Relaxed structures from a DFT study of randomly placed interstitial H atoms in Al (Fm-3m); 12.0 per 100 lattice sites

They can include metastable forms, forms that only their symmetry keeps from distorting, and reference structures, such as a clean host or a free molecule. Many lattices were held, and may come from another functional. Learned potentials proposed many of the starting structures, and made any amorphous part.

A periodic cell (208 Al and 25 H atoms), relaxed in PBEsol with the lattice free:
233
Lattice="3.9848 -10.0516 10.0997 4.1352 -8.1817 -12.3202 14.154 6.0593 -0.0556" pbc="T T T"
Al 8.156 -6.164 -10.361
Al 18.23 -4.171 -10.374
Al 6.149 -8.191 -10.341
Al 12.166 -6.208 -10.334
Al 10.134 -4.181 -10.323
Al 14.121 -4.151 -10.278
Al 16.244 -2.179 -10.31
Al 6.057 -10.272 -8.363
Al 8.213 -8.155 -8.381
Al 16.144 -4.246 -8.366
Al 10.167 -10.223 -8.341
Al 12.221 -8.206 -8.347
Al 4.256 -8.144 -8.293
Al 6.254 -6.223 -8.277
Al 10.141 -6.161 -8.302
Al 14.174 -6.207 -8.303
Al 18.234 -6.173 -8.325
Al 12.09 -4.246 -8.323
Al 8.175 -4.129 -8.289
Al 14.25 -2.109 -8.321
Al 16.341 -0.315 -8.289
H 7.17 -9.253 -7.26
H 17.244 -3.177 -7.306
H 2.978 -5.07 -7.229
H 13.145 -3.196 -7.22
Al 10.186 -8.198 -6.458
Al 12.261 -10.265 -6.41
Al 6.178 -12.24 -6.305
Al 10.239 -12.245 -6.269
Al 18.266 -8.166 -6.297
Al 14.19 -8.129 -6.281
Al 16.287 -6.158 -6.26
Al 4.285 -6.097 -6.278
Al 8.123 -6.143 -6.262
Al 6.206 -4.152 -6.31
Al 8.29 -10.288 -6.205
Al 12.158 -6.155 -6.243
Al 14.29 -4.247 -6.189
Al 18.366 -4.178 -6.204
Al 10.163 -4.126 -6.215
Al 8.121 -2.121 -6.199
Al 16.107 -2.137 -6.245
Al 14.229 -0.059 -6.179
Al 6.102 -8.155 -6.117
Al 12.12 -2.062 -6.114
H 11.212 -9.133 -5.256
H 17.183 -0.912 -5.253
H 9.273 -7.201 -5.182
H 5.1 -3.106 -5.184
Al 12.214 -12.158 -4.278
Al 16.289 -12.226 -4.26
Al 6.244 -10.324 -4.271
Al 14.111 -10.036 -4.296
Al 20.233 -8.115 -4.336
Al 10.162 -14.249 -4.237
Al 8.191 -12.29 -4.217
Al 10.122 -10.217 -4.154
Al 18.217 -10.101 -4.205
Al 8.068 -8.25 -4.158
Al 4.074 -8.13 -4.156
Al 16.23 -8.128 -4.216
Al 6.094 -6.125 -4.174
Al 14.26 -6.12 -4.172
Al 18.275 -6.137 -4.213
Al 8.14 -4.102 -4.18
Al 12.247 -4.105 -4.217
Al 16.311 -4.104 -4.214
Al 14.269 -2.147 -4.196
Al 10.142 -2.034 -4.155
Al 8.087 -0.034 -4.18
Al 12.208 -7.993 -4.117
Al 10.232 -6.002 -4.095
Al 3.986 -4.175 -4.108
Al 6.173 -2.031 -4.082
Al 12.333 -0.167 -4.107
Al 16.072 0.017 -4.054
Al 14.141 1.99 -4.066
H 7.164 -15.285 -3.222
H 15.211 -11.128 -3.216
H 5.173 -9.239 -3.138
H 11.124 0.955 -3.103
Al 10.119 -16.247 -2.254
Al 12.161 -14.216 -2.277
Al 16.152 -14.183 -2.236
Al 6.154 -12.176 -2.183
Al 14.104 -12.23 -2.164
Al 18.112 -12.151 -2.153
Al 10.195 -12.144 -2.206
Al 20.145 -10.212 -2.151
Al 12.156 -10.123 -2.244
Al 10.148 -8.091 -2.181
Al 18.304 -8.104 -2.173
Al 8.095 -6.151 -2.244
Al 16.24 -6.118 -2.173
Al 14.246 -4.114 -2.153
Al 10.24 -3.973 -2.177
Al 12.289 -2.122 -2.182
Al 16.226 -2.074 -2.165
Al 9.891 -0.083 -2.151
Al 14.384 4.071 -2.159
Al 8.239 -14.145 -2.146
Al 8.109 -10.146 -2.146
Al 16.251 -10.037 -2.119
Al 14.235 -8.126 -2.132
Al 4.07 -6.127 -2.113
Al 12.199 -6.057 -2.087
Al 18.182 -4.157 -2.086
Al 6.084 -4.109 -2.144
Al 4.091 -2.081 -2.12
Al 8.093 -2.124 -2.075
Al 6.105 -0.013 -2.075
Al 12.237 2.032 -2.057
Al 6.138 -8.065 -2.043
Al 2.048 -4.06 -2.025
Al 14.17 -0.023 -2.018
H 9.101 -5.047 -1.112
H 11.144 -1.07 -1.127
H 11.085 0.96 -1.034
H 13.241 3.185 -0.996
Al 8.059 -16.305 -0.271
Al 6.248 -14.149 -0.221
Al 10.241 -14.122 -0.238
Al 12.136 -12.16 -0.17
Al 16.117 -12.218 -0.15
Al 8.182 -12.099 -0.18
Al 14.087 -10.214 -0.229
Al 10.145 -10.103 -0.173
Al 6.106 -10.113 -0.115
Al 18.224 -10.149 -0.139
Al 4.082 -8.088 -0.104
Al 8.145 -8.074 -0.113
Al 12.197 -8.136 -0.142
Al 16.315 -7.992 -0.143
Al 6.099 -6.056 -0.081
Al 10.209 -6.146 -0.062
Al 14.198 -6.096 -0.098
Al 18.283 -6.093 -0.117
Al 4.058 -4.062 -0.073
Al 12.142 -4.052 -0.091
Al 16.173 -4.071 -0.118
Al 14.187 -2.069 -0.093
Al 6.028 -2.019 -0.061
Al 8.079 -0.025 -0.051
Al 16.234 -0.042 -0.106
H 16.333 -10.307 -0.035
Al 7.993 -4.003 0.004
Al 10.055 -2.109 -0.002
Al 2.043 -2.041 -0.011
Al 4.043 -0.031 -0.049
Al 14.247 1.935 0.04
Al 6.052 1.995 -0.043
Al 10.01 2.066 0.009
Al 11.973 4.096 0.042
Al 12.271 -0.034 0.072
H 9.106 -15.16 0.793
H 15.159 -9.086 0.887
H 19.347 -9.039 0.972
Al 6.116 -12.187 1.814
Al 18.176 -3.974 1.807
Al 8.142 -14.004 1.88
Al 14.166 -12.184 1.854
Al 10.138 -12.122 1.865
Al 12.133 -10.151 1.851
Al 8.097 -10.09 1.872
Al 6.105 -8.063 1.914
Al 10.138 -8.145 1.896
Al 8.105 -6.069 1.926
Al 12.143 -6.073 1.901
Al 16.164 -6.021 1.938
Al 14.158 -4.045 1.949
Al 16.192 -1.994 1.89
Al 10.124 -0.02 1.942
Al 16.253 -10.197 1.999
Al 14.091 -8.059 1.969
Al 18.13 -8.017 1.999
Al 4.075 -6.056 1.953
Al 2.052 -4.08 2.011
Al 10.096 -4.083 1.953
Al 6.005 -4.029 1.961
Al 12.136 -2.063 1.966
Al 4.009 -2.029 1.991
Al 8.052 -1.994 1.965
Al 6.049 -0.014 1.966
Al 14.197 -0.041 2.032
Al 12.084 2.004 1.954
H 5.041 -11.15 2.969
Al 14.06 -10.182 3.84
Al 8 -12.035 3.861
Al 10.087 -10.132 3.921
Al 12.079 -8.132 3.924
Al 16.126 -8.074 3.913
Al 4.092 -8.02 3.939
Al 10.179 -6.127 3.878
Al 14.05 -6.1 3.913
Al 8.022 -4.01 3.877
Al 16.261 -3.94 3.869
Al 6.159 -9.977 3.966
Al 8.135 -8.034 3.96
Al 20.096 -7.994 4.003
Al 6.085 -6.037 3.989
Al 4.048 -4.042 4.031
Al 12.127 -4.035 3.995
Al 10.118 -2.037 3.962
Al 14.155 -2.037 4.015
Al 12.104 -0.009 3.999
Al 16.192 -0.02 3.984
Al 18.052 -6.082 4.052
H 15.068 -9.149 5.02
H 9.13 -5.03 4.986
H 15.148 -4.981 5.003
Al 18.279 -3.963 5.828
Al 6.079 -12.055 5.957
Al 8.13 -10.094 5.982
Al 6.103 -8.054 6
Al 10.082 -8.039 5.994
Al 13.919 -7.962 5.993
Al 16.077 -6.218 6.013
Al 4.044 -6.077 6.044
Al 12.057 -5.995 5.99
Al 16.176 -2.032 6.006
Al 8.028 -6.086 6.089
Al 10.191 -3.928 6.102
Al 14.074 -3.926 6.11
Al 12.097 -1.928 6.062
H 17.113 -4.972 6.966
Al 6.118 -10.078 8.004
Al 4.082 -8.174 7.958
Al 12.05 -8.011 8.038
Al 10.057 -5.998 8.041
Al 8.067 -8.076 8.053
Al 14.126 -6.043 8.053
Al 16.021 -3.946 8.136
Al 18.113 -4.039 9.988

A periodic cell (208 Al and 25 H atoms), relaxed in PBEsol with the lattice free:
233
Lattice="4.0546 -8.1254 -12.1871 -12.1544 4.0205 -8.0933 8.152 12.1957 -4.053" pbc="T T T"
Al 0.011 6.082 -22.308
Al -1.974 3.97 -22.217
Al -6.057 -2.067 -20.262
Al -4.105 0.024 -20.345
Al -2.018 1.931 -20.31
Al 0.057 4.049 -20.302
Al 2.007 6.024 -20.305
Al -1.952 6.075 -20.279
Al 6.156 6.068 -20.265
Al 0.071 8.084 -20.253
Al -3.94 4.034 -20.232
H -3.021 -1.065 -19.256
Al -3.981 6.083 -18.379
Al -6.114 -4.181 -18.296
Al 0.026 2.07 -18.339
Al -1.916 3.957 -18.34
Al 6.059 4.021 -18.316
Al 4.025 6 -18.323
Al 2.096 8.109 -18.254
Al -4.059 -2.252 -18.244
Al -8.062 -2.079 -18.24
Al -6.04 -0.112 -18.196
Al -1.867 0.053 -18.248
Al -4.022 1.94 -18.233
Al 4.033 2.049 -18.235
Al 2.029 4.058 -18.236
Al 0.037 6.082 -18.236
Al -2.017 8.078 -18.217
Al -0.048 10.1 -18.174
H 1.122 1.001 -17.279
H 5.184 7.186 -17.303
H -3.088 4.919 -17.245
H 7.103 5.308 -17.225
Al -1.854 -2.04 -16.389
Al 2.026 -1.939 -16.361
Al -4.099 -4.313 -16.326
Al 0.121 -4.043 -16.329
Al -5.975 -2.219 -16.282
Al -3.926 -0.209 -16.34
Al -1.98 6.031 -16.256
Al 0.074 8.138 -16.258
Al -8.182 -0.028 -16.237
Al -0.01 0.003 -16.169
Al 3.98 0.064 -16.218
Al -6.164 1.945 -16.229
Al -2.011 1.986 -16.219
Al 2.067 2.13 -16.156
Al 6.136 2.152 -16.216
Al 0.026 4.042 -16.235
Al 4.067 4.078 -16.217
Al 8.217 4.076 -16.19
Al 2.061 6.106 -16.224
Al 3.961 8.218 -16.151
Al -2.063 10.099 -16.151
Al -4.153 3.829 -16.121
Al -6.123 5.923 -16.103
Al 5.906 6.035 -16.083
Al -3.983 8.073 -16.13
Al 1.947 10.145 -16.111
H -2.954 -3.195 -15.355
H 3.142 -3.016 -15.273
H 7.132 7.14 -15.322
H -6.905 -1.075 -15.151
H -5.057 0.695 -15.167
H 9.149 1.05 -15.231
H -1.003 7.123 -15.121
Al 0.162 -6.052 -14.306
Al -1.728 -4.074 -14.267
Al 0.101 -2.035 -14.294
Al 6.072 0.128 -14.319
Al 4.067 2.022 -14.269
Al -8.23 2.098 -14.29
Al -1.96 3.984 -14.258
Al -3.95 5.958 -14.297
Al -6.124 8.066 -14.268
Al -4.192 10.128 -14.253
Al 2.096 -4.088 -14.198
Al -4.012 -2.143 -14.245
Al -2.073 -0.079 -14.229
Al 2.042 0.01 -14.193
Al 0.03 1.999 -14.195
Al 10.207 4.05 -14.203
Al 2.108 4.079 -14.187
Al 6.202 4.157 -14.194
Al 8.239 6.082 -14.163
Al 5.982 8.244 -14.178
Al -1.995 12.233 -14.196
Al 4.173 -1.901 -14.146
Al -10.079 -0.003 -14.111
Al -4.008 1.973 -14.094
Al 8.088 2.111 -14.094
Al -6.1 3.945 -14.113
Al 0.146 5.975 -14.147
Al 4.028 6.142 -14.134
Al 2.001 8.11 -14.134
Al -0.046 10.083 -14.096
Al -2.117 8.214 -14.042
Al -6.307 0.171 -13.943
H -5.08 -1.024 -13.241
H 7.066 -1.012 -13.223
H 5.096 3.094 -13.111
H -4.968 7.085 -13.119
H -3.034 11.123 -13.125
H -7.396 1.311 -12.805
Al -0.085 -0.126 -12.303
Al 2.188 2.1 -12.26
Al -1.923 6.013 -12.316
Al 8.055 8.206 -12.297
Al 2.06 -6.098 -12.173
Al 4.056 -4.071 -12.17
Al 0.139 -3.977 -12.248
Al -2.058 -2.099 -12.241
Al 2.088 -1.992 -12.203
Al 4.12 0.041 -12.151
Al -10.125 2.018 -12.162
Al 0.057 3.98 -12.166
Al -4.012 4.098 -12.197
Al 10.266 6.025 -12.209
Al 6.116 6.16 -12.208
Al 2.037 10.146 -12.161
Al -6.057 10.18 -12.15
Al 0.033 12.152 -12.164
Al -1.997 14.176 -12.162
Al 6.035 -2.078 -12.054
Al -3.978 0.052 -12.065
Al -1.967 2.02 -12.149
Al 6.158 1.955 -12.085
Al -8.11 3.981 -12.128
Al 8.13 4.125 -12.142
Al 4.009 4.214 -12.094
Al -6.122 5.962 -12.088
Al 2.024 6.117 -12.09
Al 0.017 8.063 -12.123
Al 4.058 8.169 -12.144
Al -4.056 8.335 -12.105
Al -4.111 12.255 -12.067
Al -8.219 -0.158 -12.013
Al -5.917 2.095 -12
Al -1.907 10.114 -11.984
H 1.085 0.952 -11.287
H -3.012 7.104 -11.21
H 9.111 7.108 -11.184
Al -2.084 4.13 -10.259
Al 2.016 -4.084 -10.16
Al -0.008 -2.021 -10.231
Al 0.037 1.977 -10.163
Al 5.992 4.143 -10.204
Al -0.016 6.041 -10.16
Al 6.145 8.135 -10.185
Al -8.005 10.064 -10.204
Al 4.115 10.184 -10.156
Al 0.035 14.128 -10.179
Al 4.039 -2.078 -10.134
Al -4.113 -1.969 -10.134
Al 2.121 -0.09 -10.104
Al -6.093 -0.013 -10.111
Al -1.984 -0.006 -10.146
Al 6.132 -0.026 -10.122
Al -8.087 1.988 -10.117
Al -3.97 2.036 -10.067
Al 4.088 2.03 -10.15
Al -10.114 4.025 -10.113
Al -6.074 4.001 -10.068
Al 2.007 4.011 -10.141
Al -8.101 6.05 -10.074
Al -4.11 6.02 -10.116
Al 4.045 6.176 -10.114
Al -6.038 8.056 -10.131
Al 2.076 8.145 -10.113
Al 0.106 10.145 -10.084
Al -3.996 10.159 -10.067
Al -1.998 12.171 -10.134
Al 2.076 12.19 -10.132
Al 8.056 6.015 -10.047
Al -1.895 8.143 -10.012
H -1.076 3.025 -9.113
H 7.052 2.988 -9.125
Al 0.008 -0.019 -8.151
Al 4.042 4.039 -8.151
Al -2 6.01 -8.188
Al 2.003 6.021 -8.185
Al 4.175 8.233 -8.166
Al 1.953 -2.074 -8.15
Al -2.046 -1.972 -8.126
Al -4.087 -0.03 -8.095
Al 4.041 -0.007 -8.132
Al -6.067 1.992 -8.084
Al 2.047 2.001 -8.15
Al -8.104 3.99 -8.105
Al -4 3.993 -8.09
Al 0.082 4.044 -8.075
Al -6.008 5.974 -8.133
Al 6.023 6.099 -8.141
Al -4.005 8.092 -8.135
Al 0.124 8.096 -8.096
Al 8.127 8.124 -8.129
Al -1.96 10.15 -8.068
Al 2.105 10.195 -8.133
Al 6.171 10.177 -8.114
Al 0.024 12.152 -8.125
Al 4.124 12.206 -8.09
Al -2.086 1.894 -7.999
H 3.012 7.142 -7.088
Al 0.004 5.987 -6.161
Al -3.978 6.095 -6.174
Al -1.906 8.024 -6.234
Al 0.004 -2.055 -6.114
Al -2.008 -0.042 -6.051
Al 1.989 0.016 -6.114
Al 0.042 1.993 -6.132
Al 4.059 1.987 -6.066
Al -6.039 3.988 -6.08
Al -1.97 4.019 -6.117
Al 2.119 4.039 -6.096
Al 6.081 8.171 -6.07
Al 2.06 8.387 -6.075
Al 4.134 10.234 -6.065
Al 8.167 10.179 -6.103
Al 6.163 12.243 -6.104
Al -4.05 1.992 -6.031
Al 4.112 6.03 -6.033
H 1.075 7.115 -5.136
Al 0.139 3.976 -4.156
Al 0.033 -0.002 -4.065
Al -1.936 2.043 -4.096
Al 2.084 1.998 -4.051
Al 4.13 3.995 -4.05
Al 3.984 8.084 -4.126
Al 6.17 10.27 -4.122
Al 2.108 5.999 -4.008
Al 0.048 2.04 -2.044
Al 2.024 4.072 -2.012
Al 0.025 0.03 -0.023

A periodic cell (208 Al and 25 H atoms), relaxed in PBEsol with the lattice free:
233
Lattice="0.0082 8.1063 12.1322 -0.0008 -12.1445 8.0781 16.329 0.0057 0.0071" pbc="T T T"
Al 16.317 -0.014 0.046
H 11.247 -0.959 1.013
Al 4.087 -2.035 2.03
Al 8.175 -2.016 2.016
Al 6.129 -0.011 2.01
Al 14.289 -0.035 2.003
Al 12.348 -2.09 2.056
Al 16.287 -2.031 2.053
Al 1.965 -0.082 2.117
Al 10.101 0.119 2.067
Al 8.139 -4.102 3.949
Al 10.28 -1.951 3.936
Al 4.13 -4.084 3.998
Al 12.288 -4.064 4.026
Al 6.129 -2.054 4.037
Al 14.305 -2.01 4.043
Al 4.111 -0.028 4.033
Al 8.078 -0.032 4.035
Al 12.224 0.006 3.971
Al 14.254 2.055 4.019
Al 6.241 -6.036 4.132
Al 14.298 -6.025 4.084
Al 16.321 -4.018 4.111
Al 2.041 -2.047 4.093
Al 16.291 0.01 4.067
Al 2.079 1.942 4.081
Al 6.171 2.025 4.088
Al 10.026 1.986 4.107
H 9.157 -7.098 5.02
H 9.175 -3.009 5.037
Al 12.283 -2.071 5.931
Al 12.153 1.944 5.928
Al 14.267 -8.099 6.029
Al 0.032 -6.109 6.035
Al 4.145 -6.115 5.975
Al 2.163 -4.106 5.971
Al 2.128 -0.107 6.041
Al 10.08 0.005 5.964
Al 14.252 0.069 6.046
Al 16.314 2.015 5.982
Al 2.041 4.017 6.01
Al 2.027 -8.117 6.073
Al 6.233 -8.034 6.091
Al 12.267 -6.085 6.083
Al 10.3 -4.087 6.08
Al 14.325 -4.052 6.111
Al 6.156 -3.995 6.095
Al 4.12 -2.039 6.061
Al 8.083 -1.915 6.128
Al 16.249 -1.941 6.055
Al 6.104 0.036 6.08
Al 4.105 2.011 6.087
Al 8.117 2.053 6.119
Al 10.222 4.048 6.077
Al 14.542 4.035 6.138
Al 10.27 -8.1 6.178
Al 8.172 -5.933 6.155
H 11.246 -0.963 7.041
H 13.221 3.068 7.001
H 1.014 -3.05 7.128
H 1.064 0.992 7.114
Al 1.902 -10.124 7.997
Al 14.328 -10.138 8.033
Al 16.238 -8.16 7.986
Al 6.067 -6.072 8.026
Al 2.229 -6.022 7.964
Al 12.221 -4.018 8.046
Al 8.232 -3.932 8.041
Al 14.169 -1.954 7.991
Al 10.296 1.968 7.969
Al 8.141 4.113 8.026
Al 8.17 -12.113 8.086
Al 6.157 -10.092 8.112
Al 10.22 -10.132 8.095
Al 4.086 -8.098 8.132
Al 12.272 -8.104 8.132
Al 8.161 -8.044 8.072
Al 14.272 -6.11 8.115
Al 10.209 -6.036 8.101
Al 0.057 -4.327 8.072
Al 4.119 -3.971 8.069
Al 6.118 -1.971 8.127
Al 10.163 -2.033 8.131
Al 4.132 0.042 8.089
Al 8.164 0.055 8.111
Al 12.346 0.122 8.14
Al 2.192 2.116 8.133
Al 6.136 2.062 8.121
Al 0.156 3.951 8.061
Al 4.118 4.099 8.082
Al 2.118 -1.95 8.178
Al 16.273 -0.122 8.19
Al 14.408 1.99 8.16
Al 12.186 4.145 8.17
H 15.309 -3.17 9.01
H 3.049 -11.117 9.15
H 1.178 -7.163 9.051
H 7.16 -4.994 9.128
H 9.218 3.047 9.107
H 15.322 5.061 9.079
Al 12.341 -10.225 9.978
Al 10.138 -8.061 10.025
Al 4.153 -5.965 10.033
Al 14.035 -4.055 10.049
Al 2.126 0.112 10.03
Al 16.287 -10.152 10.108
Al 8.128 -10.063 10.109
Al 2.064 -8.4 10.109
Al 14.289 -8.095 10.129
Al 6.145 -8.023 10.114
Al 0.033 -6.143 10.099
Al 2.03 -4.067 10.109
Al 10.228 -4.058 10.122
Al 0.013 -2.103 10.108
Al 8.162 -1.998 10.113
Al 12.215 -1.965 10.08
Al 6.091 0.019 10.132
Al 10.186 0.049 10.052
Al 0.008 2.001 10.101
Al 12.221 2.075 10.1
Al 6.18 4.046 10.119
Al 2.075 4.093 10.147
Al 4.11 6.112 10.067
Al 12.252 6.125 10.141
Al 4.239 -10.098 10.183
Al 8.229 -6.108 10.181
Al 12.235 -6.134 10.155
Al 6.048 -3.925 10.168
Al 4.048 -1.974 10.16
Al 14.291 -0.037 10.174
Al 8.096 1.981 10.182
Al 4.134 2.095 10.157
Al 14.226 3.99 10.174
Al 10.261 4.135 10.205
Al 0.068 6.101 10.2
Al 8.167 6.053 10.155
H 2.994 -7.11 11.022
H 11.198 -9.21 11.066
H 15.342 -4.938 11.078
H 1.047 -0.975 11.159
Al 14.33 -2.109 12.03
Al 0.024 -8.089 12.075
Al 12.237 -8.13 12.135
Al 10.237 -6.128 12.138
Al 6.113 -6.049 12.116
Al 12.248 -4.06 12.149
Al 8.209 -4.043 12.065
Al 6.099 -1.988 12.085
Al 10.236 -2.01 12.117
Al 8.189 0.005 12.09
Al 12.153 0.081 12.062
Al 1.937 1.986 12.055
Al 10.179 2.067 12.123
Al 0.008 4.04 12.129
Al 4.186 4.179 12.052
Al 6.182 6.091 12.123
Al 10.144 6.067 12.115
Al 14.304 6.064 12.115
Al 4.144 8.011 12.113
Al 4.162 -8.169 12.169
Al 8.16 -8.086 12.157
Al 1.944 -6.01 12.153
Al 14.293 -6.049 12.16
Al 4.076 -4.068 12.168
Al 0.116 -3.929 12.239
Al 4.055 0.047 12.153
Al 16.199 0.078 12.227
Al 6.093 2.021 12.178
Al 14.244 2.035 12.163
Al 8.153 4.024 12.155
Al 12.25 4.09 12.169
Al 2.06 6.065 12.208
Al 2.154 -2.052 12.253
H 13.265 -0.992 13.148
H 3.033 3.13 13.093
H 13.262 -7.134 13.31
Al 3.99 -6.159 14.049
Al 6.244 -3.989 14.011
Al 8.17 -1.982 13.995
Al 8.158 -6.046 14.126
Al 10.196 -4.094 14.086
Al 14.267 -4.009 14.114
Al 16.272 -1.945 14.14
Al 6.171 -0.082 14.053
Al 1.998 0.057 14.09
Al 12.247 2.051 14.132
Al 6.114 4.03 14.135
Al 10.218 4.099 14.136
Al 6.125 -8.069 14.16
Al 0.005 -6.032 14.174
Al 2.089 -4.038 14.241
Al 12.145 -2.083 14.219
Al 4.122 -2.024 14.204
Al 10.215 0.011 14.15
Al 4.082 2.028 14.151
Al 8.16 1.983 14.15
Al 0.011 2.098 14.176
Al 14.319 4.041 14.166
Al 1.963 4.147 14.249
Al 12.125 -5.985 14.265
Al 14.295 0.119 14.261
H 5.147 -5.084 15.1
H 9.178 -3.017 15.209
H 5.145 0.932 15.245
Al 14.191 -5.985 16.099
Al 6.2 -2.138 16.067
Al 1.901 -1.956 16.091
Al 14.254 -2.004 16.134
Al 8.082 -0.1 16.072
Al 2.044 2.048 16.128
Al 10.272 2.113 16.1
Al 2.055 -6.067 16.185
Al 6.18 -6.131 16.241
Al 10.144 -6.04 16.221
Al 8.095 -4.145 16.24
Al 16.32 -4.06 16.165
Al 4.1 -4.025 16.196
Al 12.183 -3.99 16.224
Al 3.852 -0.047 16.176
Al 12.235 0.053 16.181
Al 16.315 0.056 16.177
Al 10.249 -1.901 16.29
H 5.109 -0.992 17.148
H 3.016 -2.951 17.245
Al 14.332 -4.051 18.144
Al 16.299 -2.042 18.113
Al 6.113 -4.019 18.196
Al 10.193 -4.023 18.217
Al 8.162 -2.003 18.173
Al 12.294 -1.985 18.204
Al 1.984 -4.114 18.294
Al 4.11 -1.999 18.418
Al 12.356 -3.998 20.095
